Relaxed structures from a DFT study of B in place of Hf at the 180° domain wall on (010) in polar orthorhombic (Pca21) Hf0.5Zr0.5O2

They can include metastable forms and reference structures, such as a clean host or a free molecule. Learned potentials proposed many of the starting structures, and made any amorphous part.

The defect with the wall at one place (BHf27O112Zr28, charge -1), relaxed in r2SCAN+rVV10:
168
Lattice="5.0629 5.2509 0 -5.0629 5.2509 0 0.001 0.0001 35.2089" pbc="T T T"
O -1.253 1.398 0.224
O -3.799 6.523 0.225
O 1.262 6.524 0.227
O -1.254 6.65 0.223
Hf 0.04 2.82 1.141
Zr -2.494 5.096 1.142
Zr 2.571 5.098 1.144
Hf 0.039 8.072 1.141
O -3.152 3.292 2.115
O 1.911 3.292 2.116
O -0.613 4.57 2.144
O -0.612 9.821 2.144
O -0.596 1.949 2.885
O -3.142 5.911 2.91
O 1.921 5.911 2.91
O -0.596 7.2 2.885
Zr -2.481 7.716 3.841
Zr 2.582 7.717 3.841
Hf 0.052 0.186 3.851
Hf 0.052 5.437 3.851
O -1.215 3.87 4.824
O -3.762 4.024 4.822
O 1.3 4.024 4.822
O -1.215 9.121 4.824
O 1.308 1.401 5.24
O -1.209 6.492 5.236
O 3.854 6.492 5.236
O 1.308 6.652 5.239
Hf 0.04 2.804 6.188
Zr -2.491 5.09 6.193
Zr 2.572 5.09 6.193
Hf 0.04 8.054 6.188
O -3.164 3.284 7.152
O 1.899 3.284 7.152
O -0.622 4.559 7.177
O -0.622 9.81 7.177
O -0.636 1.937 7.917
O -3.178 5.9 7.945
O 1.885 5.9 7.945
O -0.636 7.188 7.917
Hf 0.003 0.181 8.899
Hf 0.004 5.432 8.898
Zr -2.53 7.702 8.891
Zr 2.533 7.702 8.891
O 1.22 3.879 9.831
O -1.294 4 9.835
O 3.769 4 9.836
O 1.22 9.131 9.832
O 1.251 1.373 10.277
O -1.265 6.506 10.278
O 3.798 6.505 10.278
O 1.251 6.625 10.277
Hf -0.047 2.802 11.216
Zr -2.576 5.073 11.22
Zr 2.486 5.073 11.22
Hf -0.047 8.053 11.216
O -1.926 3.268 12.168
O 3.137 3.269 12.171
O 0.596 4.554 12.196
O 0.599 9.802 12.2
O 0.579 1.92 12.933
O 0.578 7.171 12.934
O -1.94 5.899 12.956
O 3.123 5.901 12.956
Hf -0.087 0.162 13.924
Hf -0.086 5.411 13.925
Zr -2.619 7.703 13.919
Zr 2.442 7.703 13.917
O 1.16 3.84 14.879
O -1.357 4.012 14.88
O 3.71 4.019 14.883
O 1.158 9.092 14.894
O -3.893 6.461 15.285
O 1.169 6.469 15.283
O -1.346 6.638 15.282
O 3.716 6.641 15.282
Hf -0.093 2.779 16.271
Zr -2.621 5.065 16.273
Zr 2.438 5.077 16.277
Hf -0.096 8.03 16.271
O -1.925 3.28 17.242
O 3.125 3.282 17.221
O 0.589 4.53 17.244
O 0.619 9.754 17.301
O 0.593 1.884 17.943
O -1.919 5.919 17.957
O 3.138 5.929 17.971
O 0.582 7.153 17.954
Hf -0.116 0.145 18.982
Hf -0.112 5.378 18.963
Zr -2.629 7.683 18.959
Zr 2.408 7.714 18.99
O 1.132 3.799 19.9
O -1.416 4.04 19.922
O 3.674 4 19.879
O 1.115 9.053 20.093
O -3.9 6.407 20.303
O 1.157 6.42 20.266
O -1.362 6.612 20.33
O 3.694 6.635 20.326
Zr 2.407 5.044 21.265
Hf -0.079 2.748 21.358
Zr -2.622 5.087 21.359
Hf -0.128 7.969 21.386
O 3.077 3.237 22.195
O 0.607 4.541 22.231
O -1.908 3.275 22.278
O 0.258 9.737 22.549
O 0.733 1.931 22.92
O 0.822 7.092 22.924
O 3.314 5.726 23.05
O -1.78 5.898 22.966
B 4.289 4.774 23.442
Hf 0.06 5.416 24
Zr -2.661 7.587 23.979
Zr 2.638 7.667 24.077
O -1.072 9.338 24.642
O 1.363 3.917 24.905
O -1.155 4.022 24.942
O 1.464 8.952 25.097
O 1.303 6.436 25.335
O -1.18 6.648 25.285
O -1.269 1.465 25.492
O -3.686 6.641 25.545
Hf 0.083 2.82 26.3
Zr -2.539 5.103 26.264
Zr 2.672 5.133 26.262
Hf 0.079 8.046 26.261
O -1.767 8.581 27.17
O -4.375 4.576 27.314
O 0.807 4.566 27.318
O -1.733 3.387 27.372
O -1.804 5.975 28.017
O 0.736 7.2 27.985
O 0.681 1.978 28.088
O 3.242 5.929 28.071
Zr -2.501 7.75 28.934
Hf 0.034 0.205 28.997
Hf 0.03 5.441 28.952
Zr 2.581 7.741 28.976
O 1.299 3.886 29.987
O 3.836 4.039 29.958
O -1.212 4.063 30.002
O 1.297 9.135 29.979
O -1.241 1.42 30.409
O -3.774 6.519 30.397
O 1.26 6.501 30.376
O -1.25 6.689 30.365
Hf 0.03 2.829 31.321
Zr -2.506 5.117 31.322
Zr 2.548 5.109 31.316
Hf 0.018 8.069 31.31
O -1.845 3.308 32.313
O -4.396 4.58 32.326
O 0.679 4.576 32.34
O -1.845 8.558 32.303
O 0.663 1.96 33.076
O -1.853 5.926 33.096
O 3.199 5.917 33.102
O 0.662 7.21 33.067
Hf 0.009 0.199 34.023
Hf 0.013 5.453 34.03
Zr -2.519 7.728 34.016
Zr 2.545 7.725 34.015
O -1.22 3.909 34.989
O -3.769 4.015 34.991
O 1.295 4.015 34.996
O -1.22 9.158 34.989

The defect with the wall at one place (BHf27O112Zr28, charge -1), relaxed in r2SCAN+rVV10:
168
Lattice="5.0629 5.2509 0 -5.0629 5.2509 0 0.001 0.0001 35.2089" pbc="T T T"
O -1.189 1.372 0.227
O -3.736 6.504 0.228
O 1.327 6.505 0.228
O -1.189 6.624 0.227
Hf 0.109 2.801 1.166
Zr -2.424 5.072 1.169
Zr 2.637 5.072 1.17
Hf 0.109 8.052 1.166
O -3.075 3.268 2.121
O 1.988 3.267 2.118
O -0.534 4.553 2.146
O -0.537 9.801 2.15
O -0.517 1.919 2.883
O -3.061 5.9 2.906
O 2.001 5.898 2.906
O -0.516 7.17 2.884
Hf 0.149 0.162 3.874
Hf 0.148 5.41 3.875
Zr -2.381 7.702 3.867
Zr 2.68 7.702 3.869
O -1.099 3.839 4.829
O -3.648 4.018 4.832
O 1.418 4.011 4.83
O -1.096 9.091 4.843
O -1.108 1.209 5.235
O -1.108 6.468 5.233
O -3.654 6.64 5.231
O 1.407 6.637 5.231
Hf 0.155 2.778 6.221
Zr -2.377 5.076 6.227
Zr 2.683 5.064 6.223
Hf 0.158 8.029 6.221
O -3.063 3.281 7.171
O 1.986 3.279 7.192
O -0.528 4.529 7.194
O -0.558 9.753 7.251
O -0.532 1.883 7.892
O -3.076 5.928 7.92
O 1.98 5.918 7.907
O -0.52 7.152 7.903
Hf -4.885 5.396 8.931
Hf 0.173 5.378 8.912
Zr -2.347 7.713 8.939
Zr 2.69 7.682 8.908
O -1.07 3.799 9.849
O -3.613 3.999 9.829
O 1.477 4.039 9.871
O -1.053 9.053 10.042
O -1.095 6.419 10.215
O -1.102 1.156 10.252
O -3.633 6.634 10.275
O 1.423 6.611 10.279
Zr -2.346 5.044 11.214
Hf 0.141 2.747 11.308
Zr 2.683 5.086 11.307
Hf 0.19 7.968 11.336
O -3.015 3.237 12.144
O 1.97 3.274 12.227
O -0.544 4.541 12.18
O -0.197 9.736 12.499
O -0.67 1.931 12.87
O 1.843 5.898 12.915
O -0.761 7.091 12.872
O -3.253 5.726 12.998
B -4.227 4.773 13.391
Hf 0.002 5.416 13.95
Zr 2.724 7.587 13.927
Zr -2.576 7.666 14.026
O -3.929 4.087 14.59
O -1.301 3.917 14.854
O 1.218 4.022 14.891
O -1.402 8.952 15.045
O 1.242 6.647 15.234
O -1.241 6.435 15.284
O 1.331 1.464 15.44
O -1.315 1.39 15.494
Hf -0.02 2.82 16.25
Zr -2.61 5.132 16.212
Zr 2.602 5.103 16.212
Hf -0.016 8.045 16.21
O 1.829 8.58 17.119
O 1.796 3.386 17.321
O -0.745 4.565 17.268
O -0.626 9.826 17.262
O -0.673 7.199 17.933
O -0.618 1.977 18.037
O -3.179 5.928 18.02
O 1.867 5.974 17.965
Hf 0.029 0.204 18.946
Hf 0.033 5.44 18.901
Zr -2.518 7.74 18.925
Zr 2.564 7.749 18.883
O -1.236 3.885 19.936
O -3.773 4.039 19.907
O -1.234 9.134 19.928
O 1.275 4.062 19.951
O -1.197 6.5 20.325
O 3.837 6.518 20.346
O 1.313 6.688 20.314
O 1.304 1.419 20.358
Hf 0.033 2.828 21.27
Zr -2.485 5.108 21.265
Zr 2.57 5.117 21.271
Hf 0.045 8.068 21.259
O -3.155 3.306 22.252
O 1.908 3.307 22.262
O -0.616 4.575 22.29
O -0.604 9.83 22.275
O -0.599 1.959 23.026
O 1.917 5.925 23.046
O -0.599 7.208 23.016
O -3.135 5.916 23.051
Hf 0.054 0.198 23.973
Hf 0.05 5.452 23.98
Zr -2.481 7.724 23.964
Zr 2.582 7.727 23.965
O 1.283 3.908 24.939
O -1.232 4.014 24.946
O 3.833 4.014 24.941
O 1.284 9.157 24.938
O -1.201 1.271 25.384
O 1.315 1.397 25.383
O -1.199 6.523 25.385
O 1.317 6.649 25.382
Hf 0.023 2.819 26.299
Zr -2.508 5.097 26.302
Zr 2.556 5.096 26.301
Hf 0.023 8.071 26.299
O -1.849 3.291 27.275
O -4.388 4.569 27.302
O 0.675 4.569 27.303
O -1.848 8.542 27.274
O 0.659 1.948 28.044
O 0.659 7.199 28.044
O -1.858 5.91 28.068
O 3.205 5.91 28.068
Hf 0.011 0.186 29.01
Hf 0.011 5.436 29.009
Zr -2.519 7.716 29
Zr 2.544 7.715 29
O 1.278 3.869 29.983
O -1.238 4.023 29.981
O 3.825 4.023 29.981
O 1.278 9.12 29.983
O -1.246 1.4 30.398
O -3.792 6.491 30.395
O 1.271 6.491 30.395
O -1.246 6.651 30.398
Hf 0.023 2.803 31.347
Hf 0.023 8.053 31.347
Zr -2.51 5.089 31.352
Zr 2.553 5.089 31.352
O -1.836 3.283 32.311
O -4.378 4.558 32.336
O 0.684 4.558 32.336
O -1.836 8.535 32.311
O 0.698 1.937 33.075
O -1.822 5.899 33.104
O 3.241 5.899 33.104
O 0.699 7.187 33.075
Zr -2.47 7.701 34.05
Zr 2.593 7.701 34.05
Hf 0.059 0.18 34.057
Hf 0.059 5.431 34.057
O -1.158 3.878 34.99
O -3.706 3.999 34.995
O 1.357 3.999 34.994
O -1.157 9.13 34.991

The defect with the wall at one place (BHf27O112Zr28, charge -1), relaxed in r2SCAN+rVV10:
168
Lattice="5.0629 5.2509 0 -5.0629 5.2509 0 0.001 0.0001 35.2089" pbc="T T T"
O -1.293 1.374 0.238
O -3.841 6.498 0.242
O 1.222 6.498 0.242
O -1.293 6.625 0.238
Hf 0.003 2.801 1.153
Zr -2.53 5.073 1.159
Zr 2.533 5.074 1.159
Hf 0.003 8.052 1.153
O 1.88 3.271 2.122
O 1.88 8.522 2.122
O -0.641 9.806 2.15
O -0.641 4.555 2.15
O -0.625 1.934 2.893
O -3.168 5.896 2.918
O 1.895 5.897 2.918
O -0.625 7.185 2.893
Hf 0.025 0.173 3.859
Hf 0.026 5.424 3.859
Zr -2.506 7.704 3.852
Zr 2.557 7.704 3.853
O -1.237 3.862 4.825
O -3.783 4.013 4.822
O 1.28 4.014 4.822
O -1.237 9.112 4.824
O 1.284 1.39 5.242
O -1.232 6.486 5.24
O 3.831 6.486 5.24
O 1.284 6.641 5.243
Hf 0.023 2.8 6.189
Zr -2.509 5.083 6.197
Zr 2.554 5.082 6.198
Hf 0.022 8.05 6.191
O 1.889 3.277 7.146
O 1.886 8.531 7.149
O -0.63 4.56 7.173
O -0.63 9.811 7.171
O -0.645 1.938 7.913
O -3.185 5.901 7.942
O 1.879 5.9 7.943
O -0.643 7.189 7.916
Hf -0.002 0.187 8.894
Hf -0.001 5.433 8.897
Zr -2.536 7.705 8.893
Zr 2.527 7.707 8.891
O 1.217 3.881 9.819
O -1.3 4.005 9.827
O 3.767 4.01 9.825
O 1.217 9.14 9.829
O 1.247 1.375 10.27
O -1.267 6.512 10.273
O 3.795 6.515 10.269
O 1.247 6.635 10.268
Hf -0.048 2.808 11.213
Zr -2.574 5.078 11.218
Zr 2.488 5.086 11.218
Hf -0.049 8.067 11.202
O 3.139 3.282 12.15
O -1.92 3.282 12.169
O 0.594 4.575 12.164
O 0.614 9.805 12.209
O 0.598 1.932 12.917
O -1.928 5.918 12.944
O 3.135 5.921 12.939
O 0.584 7.198 12.919
Hf -0.069 0.183 13.925
Hf -0.064 5.439 13.894
Zr -2.59 7.709 13.905
Zr 2.431 7.726 13.926
O 1.175 3.868 14.818
O 3.714 4.037 14.85
O -1.341 4.051 14.863
O 1.163 9.098 14.966
O -1.323 1.421 15.248
O 1.197 6.454 15.243
O -3.859 6.494 15.266
O -1.304 6.657 15.272
Hf -0.091 2.867 16.199
Zr 2.457 5.052 16.237
Zr -2.569 5.125 16.304
Hf -0.102 8.027 16.337
O -1.89 3.333 17.215
O 3.114 3.264 17.18
O 0.668 4.501 17.218
O 0.488 9.947 17.283
B -0.174 0.544 17.781
O 0.516 1.749 17.872
O 3.501 5.871 17.854
O -1.79 5.959 17.935
O 0.794 7.126 17.878
Hf 0.029 5.398 18.988
Zr -2.495 7.678 19.077
Zr 2.606 7.693 19.055
O 1.256 3.876 19.831
O -1.217 4.002 19.896
O -1.283 9.101 19.945
O 1.392 8.956 20.044
O 1.306 6.409 20.259
O -1.172 6.553 20.32
O -1.292 1.427 20.415
O -3.663 6.653 20.478
Zr 2.648 5.054 21.229
Hf 0.037 2.765 21.273
Zr -2.579 5.07 21.253
Hf 0.026 8.046 21.255
O -1.778 3.333 22.324
O 0.76 4.518 22.268
O -1.77 8.551 22.327
O 0.682 9.793 22.301
O -1.844 5.91 23.013
O 3.229 5.898 23.03
O 0.706 7.144 22.976
O 0.65 1.926 23.055
Hf -0.004 5.395 23.917
Zr 2.538 7.692 23.942
Hf -0.014 0.16 23.98
Zr -2.54 7.696 23.959
O 1.261 3.84 24.975
O -1.248 4.018 24.982
O 3.806 4.017 24.992
O 1.262 9.085 24.968
O -1.287 1.391 25.382
O 1.223 6.45 25.356
O -3.831 6.456 25.393
O -1.283 6.644 25.363
Hf -0.008 2.783 26.301
Zr -2.535 5.073 26.303
Zr 2.511 5.079 26.306
Hf -0.009 8.025 26.295
O -1.843 3.285 27.32
O 0.676 4.515 27.35
O -1.845 8.535 27.32
O 0.679 9.763 27.346
O 0.648 1.906 28.043
O 0.657 7.151 28.033
O -1.866 5.903 28.063
O 3.193 5.9 28.067
Hf -0.031 0.155 29
Hf -0.032 5.409 29.006
Zr -2.566 7.7 28.994
Zr 2.5 7.698 28.995
O 1.231 3.844 30.007
O -1.286 4.011 30.003
O 3.777 4.011 30.003
O 1.231 9.093 30.006
O -1.308 1.386 30.413
O -3.855 6.466 30.41
O 1.208 6.469 30.41
O -1.308 6.638 30.41
Hf -0.04 2.786 31.341
Zr -2.572 5.075 31.347
Zr 2.492 5.075 31.347
Hf -0.041 8.038 31.342
O -1.904 3.272 32.327
O -1.904 8.523 32.327
O 0.612 4.544 32.351
O 0.613 9.795 32.352
O 0.612 1.929 33.091
O -1.911 5.889 33.118
O 3.151 5.888 33.119
O 0.612 7.18 33.091
Hf -0.035 0.173 34.048
Hf -0.035 5.424 34.047
Zr -2.565 7.696 34.041
Zr 2.498 7.696 34.041
O -1.262 3.88 35.002
O -3.808 3.992 35.004
O 1.254 3.992 35.004
O -1.262 9.131 35.002

The defect with the wall at one place (BHf27O112Zr28, charge -1), relaxed in r2SCAN+rVV10:
168
Lattice="5.0629 5.2509 0 -5.0629 5.2509 0 0.001 0.0001 35.2089" pbc="T T T"
O -1.291 1.373 0.238
O -3.839 6.498 0.242
O 1.224 6.498 0.242
O -1.291 6.624 0.238
Hf 0.005 2.8 1.153
Zr -2.528 5.073 1.159
Zr 2.535 5.073 1.159
Hf 0.005 8.05 1.153
O 1.879 3.272 2.124
O 1.879 8.523 2.124
O -0.642 4.552 2.153
O -0.641 9.803 2.152
O -0.623 1.932 2.892
O -3.166 5.897 2.916
O 1.897 5.897 2.917
O -0.623 7.182 2.891
Hf 0.031 0.171 3.858
Hf 0.031 5.423 3.858
Zr -2.5 7.705 3.852
Zr 2.563 7.705 3.852
O -1.231 3.856 4.832
O -3.777 4.019 4.83
O 1.286 4.018 4.83
O -1.231 9.107 4.831
O 1.29 1.397 5.239
O -1.226 6.478 5.237
O 3.837 6.478 5.237
O 1.29 6.648 5.239
Hf 0.025 2.795 6.194
Zr -2.506 5.086 6.202
Zr 2.557 5.086 6.201
Hf 0.024 8.046 6.194
O 1.864 3.294 7.172
O -0.657 4.54 7.2
O 1.862 8.546 7.173
O -0.655 9.793 7.197
O -0.656 1.917 7.897
O -3.199 5.919 7.924
O 1.863 5.919 7.922
O -0.658 7.168 7.896
Hf 0.022 0.174 8.898
Hf 0.021 5.424 8.899
Zr -2.511 7.714 8.894
Zr 2.554 7.714 8.891
O -1.236 3.856 9.86
O -3.778 4.027 9.861
O 1.283 4.028 9.855
O -1.232 9.11 9.855
O 1.28 1.397 10.269
O -1.237 6.487 10.263
O 3.827 6.486 10.262
O 1.28 6.656 10.264
Hf 0.021 2.801 11.239
Zr -2.509 5.088 11.242
Zr 2.554 5.09 11.241
Hf 0.022 8.062 11.23
O 1.888 3.279 12.174
O -0.634 4.567 12.194
O 1.865 8.547 12.206
O -0.634 9.823 12.203
O -0.659 1.942 12.948
O -0.665 7.194 12.935
O -3.19 5.899 12.982
O 1.857 5.923 12.955
Hf -0.003 0.187 13.945
Hf -0.012 5.458 13.92
Zr -2.541 7.71 13.93
Zr 2.497 7.714 13.958
O 1.205 3.902 14.809
O 3.747 4.015 14.839
O -1.312 4.028 14.852
O 1.194 9.139 14.952
O 1.237 1.404 15.3
O -1.267 6.523 15.31
O 3.78 6.518 15.287
O 1.229 6.615 15.286
Hf -0.072 2.88 16.198
Zr 2.483 5.036 16.23
Zr -2.56 5.12 16.309
Hf -0.077 8.035 16.33
O 3.102 3.243 17.154
O -1.916 3.311 17.189
O 0.653 4.522 17.201
O 0.461 9.974 17.253
B -0.212 0.553 17.788
O 0.458 1.764 17.898
O 3.461 5.847 17.892
O 0.742 7.154 17.916
O -1.833 5.934 17.969
Hf 0.023 5.403 18.993
Zr -2.496 7.675 19.08
Zr 2.604 7.69 19.058
O 1.256 3.88 19.823
O -1.217 3.996 19.893
O -1.284 9.095 19.944
O 1.392 8.959 20.046
O 1.306 6.41 20.265
O -1.171 6.549 20.331
O -1.294 1.427 20.425
O -3.661 6.659 20.482
Zr 2.65 5.054 21.229
Hf 0.037 2.767 21.273
Zr -2.578 5.069 21.254
Hf 0.028 8.045 21.256
O -1.778 3.336 22.325
O 0.759 4.519 22.266
O -1.769 8.551 22.328
O 0.68 9.795 22.301
O -1.847 5.909 23.016
O 3.227 5.897 23.033
O 0.705 7.145 22.979
O 0.648 1.927 23.056
Hf -0.004 5.395 23.918
Zr 2.538 7.692 23.943
Hf -0.014 0.161 23.981
Zr -2.54 7.696 23.959
O 1.261 3.841 24.975
O -1.247 4.018 24.983
O 3.807 4.016 24.992
O 1.263 9.086 24.968
O -1.286 1.391 25.383
O -3.83 6.456 25.394
O 1.224 6.45 25.358
O -1.282 6.643 25.364
Hf -0.007 2.783 26.301
Zr -2.534 5.072 26.303
Zr 2.512 5.079 26.306
Hf -0.007 8.025 26.295
O -1.842 3.285 27.32
O -1.844 8.534 27.32
O 0.68 9.763 27.346
O 0.677 4.515 27.35
O 0.648 1.906 28.044
O 0.657 7.151 28.034
O -1.865 5.903 28.063
O 3.194 5.9 28.068
Hf -0.03 0.155 29.001
Hf -0.031 5.409 29.007
Zr -2.565 7.699 28.994
Zr 2.501 7.698 28.995
O 1.232 3.843 30.008
O -1.285 4.01 30.003
O 3.778 4.01 30.003
O 1.232 9.092 30.007
O -1.307 1.386 30.413
O -3.854 6.466 30.411
O 1.209 6.468 30.41
O -1.306 6.637 30.411
Hf -0.039 2.785 31.341
Zr -2.571 5.074 31.347
Zr 2.494 5.074 31.347
Hf -0.039 8.038 31.342
O -1.903 3.271 32.327
O -1.903 8.522 32.327
O 0.614 4.544 32.352
O 0.615 9.794 32.352
O 0.614 1.928 33.091
O -1.909 5.888 33.118
O 3.153 5.888 33.119
O 0.614 7.179 33.091
Hf -0.033 0.172 34.047
Hf -0.033 5.423 34.047
Zr -2.563 7.695 34.041
Zr 2.5 7.695 34.041
O -1.259 3.879 35.002
O -3.806 3.991 35.004
O 1.257 3.991 35.004
O -1.259 9.13 35.002

The defect with the wall at one place (BHf27O112Zr28, charge -1), relaxed in r2SCAN+rVV10:
168
Lattice="5.0629 5.2509 0 -5.0629 5.2509 0 0.001 0.0001 35.2089" pbc="T T T"
O -1.239 1.374 0.236
O -3.787 6.497 0.239
O 1.276 6.497 0.239
O -1.239 6.625 0.236
Hf 0.062 2.801 1.148
Hf 0.062 8.051 1.148
Zr -2.471 5.072 1.153
Zr 2.592 5.072 1.153
O -3.121 3.271 2.12
O 1.942 3.27 2.12
O -0.578 4.553 2.148
O -0.579 9.804 2.148
O -0.553 1.93 2.887
O -3.095 5.898 2.911
O 1.967 5.898 2.911
O -0.553 7.181 2.887
Zr -2.424 7.706 3.846
Zr 2.639 7.706 3.845
Hf 0.107 0.17 3.853
Hf 0.107 5.421 3.853
O -1.149 3.854 4.826
O -3.695 4.019 4.825
O 1.367 4.019 4.823
O -1.149 9.105 4.827
O -1.144 1.227 5.231
O -1.144 6.478 5.232
O -3.691 6.647 5.233
O 1.372 6.647 5.233
Hf 0.112 2.796 6.186
Zr -2.419 5.085 6.195
Zr 2.643 5.085 6.195
Hf 0.112 8.046 6.188
O -3.109 3.294 7.17
O 1.953 3.294 7.168
O -0.564 4.541 7.194
O -0.567 9.79 7.196
O -0.559 1.914 7.888
O -3.099 5.923 7.914
O 1.964 5.921 7.915
O -0.557 7.165 7.89
Hf 0.13 0.173 8.889
Hf 0.13 5.419 8.892
Zr -2.399 7.717 8.883
Zr 2.664 7.716 8.885
O -1.117 3.849 9.855
O -3.667 4.036 9.857
O 1.401 4.033 9.859
O -1.117 9.105 9.864
O -1.12 1.224 10.255
O -1.121 6.482 10.252
O -3.668 6.66 10.251
O 1.395 6.657 10.255
Hf 0.141 2.797 11.234
Zr -2.394 5.096 11.239
Zr 2.669 5.086 11.241
Hf 0.141 8.055 11.224
O -3.087 3.303 12.195
O 1.975 3.3 12.212
O -0.54 4.553 12.208
O -0.559 9.784 12.252
O -0.552 1.911 12.911
O -3.09 5.939 12.936
O 1.971 5.939 12.938
O -0.542 7.174 12.913
Hf 0.149 0.176 13.944
Hf 0.137 5.435 13.912
Zr -2.354 7.727 13.945
Zr 2.67 7.714 13.921
O -1.092 3.862 14.845
O -3.626 4.043 14.879
O 1.425 4.058 14.878
O -1.076 9.09 14.983
O -1.12 1.241 15.276
O -1.115 6.45 15.262
O -3.657 6.67 15.269
O 1.388 6.661 15.287
Hf 0.182 2.87 16.216
Zr -2.37 5.05 16.271
Zr 2.66 5.122 16.313
Hf 0.194 8.03 16.355
O -3.024 3.261 17.21
O 1.997 3.323 17.21
O -0.572 4.501 17.238
O -0.383 9.956 17.279
B 0.269 0.547 17.801
O -0.424 1.752 17.886
O -3.408 5.869 17.907
O -0.696 7.125 17.901
O 1.883 5.945 17.952
Hf 0.05 5.412 19.012
Zr 2.607 7.632 19.093
Zr -2.5 7.73 19.071
O 1.246 3.906 19.863
O -1.228 3.984 19.864
O 1.369 8.962 20.015
O -1.305 9.113 19.964
O -1.207 6.463 20.306
O 1.268 6.519 20.335
O -1.286 1.365 20.458
O 1.405 1.465 20.475
Zr -2.603 5.061 21.231
Hf 0.018 2.772 21.279
Zr 2.62 5.059 21.26
Hf 0.006 8.054 21.255
O -1.822 3.325 22.303
O 0.72 4.53 22.273
O -1.806 8.55 22.326
O 0.645 9.802 22.284
O -1.875 5.903 23.015
O 0.665 7.168 23.003
O 0.62 1.933 23.061
O 3.192 5.89 23.062
Hf -0.023 5.409 23.926
Zr 2.523 7.697 23.948
Hf -0.025 0.162 23.983
Zr -2.552 7.69 23.963
O 1.255 3.846 24.974
O -1.256 4.016 24.978
O 3.802 4.012 24.991
O 1.255 9.095 24.967
O -1.289 1.392 25.388
O -3.836 6.458 25.393
O 1.219 6.458 25.367
O -1.29 6.642 25.368
Hf -0.008 2.784 26.301
Zr -2.536 5.074 26.306
Zr 2.512 5.081 26.305
Hf -0.009 8.028 26.297
O -1.839 3.288 27.319
O 0.679 4.517 27.348
O -1.842 8.537 27.32
O 0.683 9.764 27.345
O 0.659 1.909 28.043
O 0.665 7.157 28.038
O -1.855 5.902 28.065
O 3.203 5.899 28.069
Hf -0.015 0.159 29.001
Hf -0.014 5.412 29.007
Zr -2.547 7.699 28.995
Zr 2.518 7.697 28.996
O 1.255 3.846 30.006
O -1.262 4.01 30.002
O 3.801 4.01 30.003
O 1.255 9.095 30.005
O -1.284 1.387 30.412
O -3.831 6.467 30.409
O 1.232 6.469 30.41
O -1.283 6.639 30.411
Hf -0.011 2.786 31.341
Zr -2.543 5.076 31.346
Zr 2.521 5.076 31.346
Hf -0.011 8.038 31.341
O -1.868 3.274 32.325
O 0.649 4.543 32.349
O -1.869 8.525 32.326
O 0.649 9.794 32.35
O 0.655 1.93 33.089
O -1.868 5.887 33.117
O 3.195 5.887 33.118
O 0.655 7.181 33.089
Hf 0.014 0.174 34.046
Hf 0.014 5.425 34.046
Zr -2.516 7.694 34.04
Zr 2.547 7.694 34.04
O -1.208 3.878 34.999
O -3.755 3.992 35
O 1.308 3.992 35
O -1.208 9.129 34.999
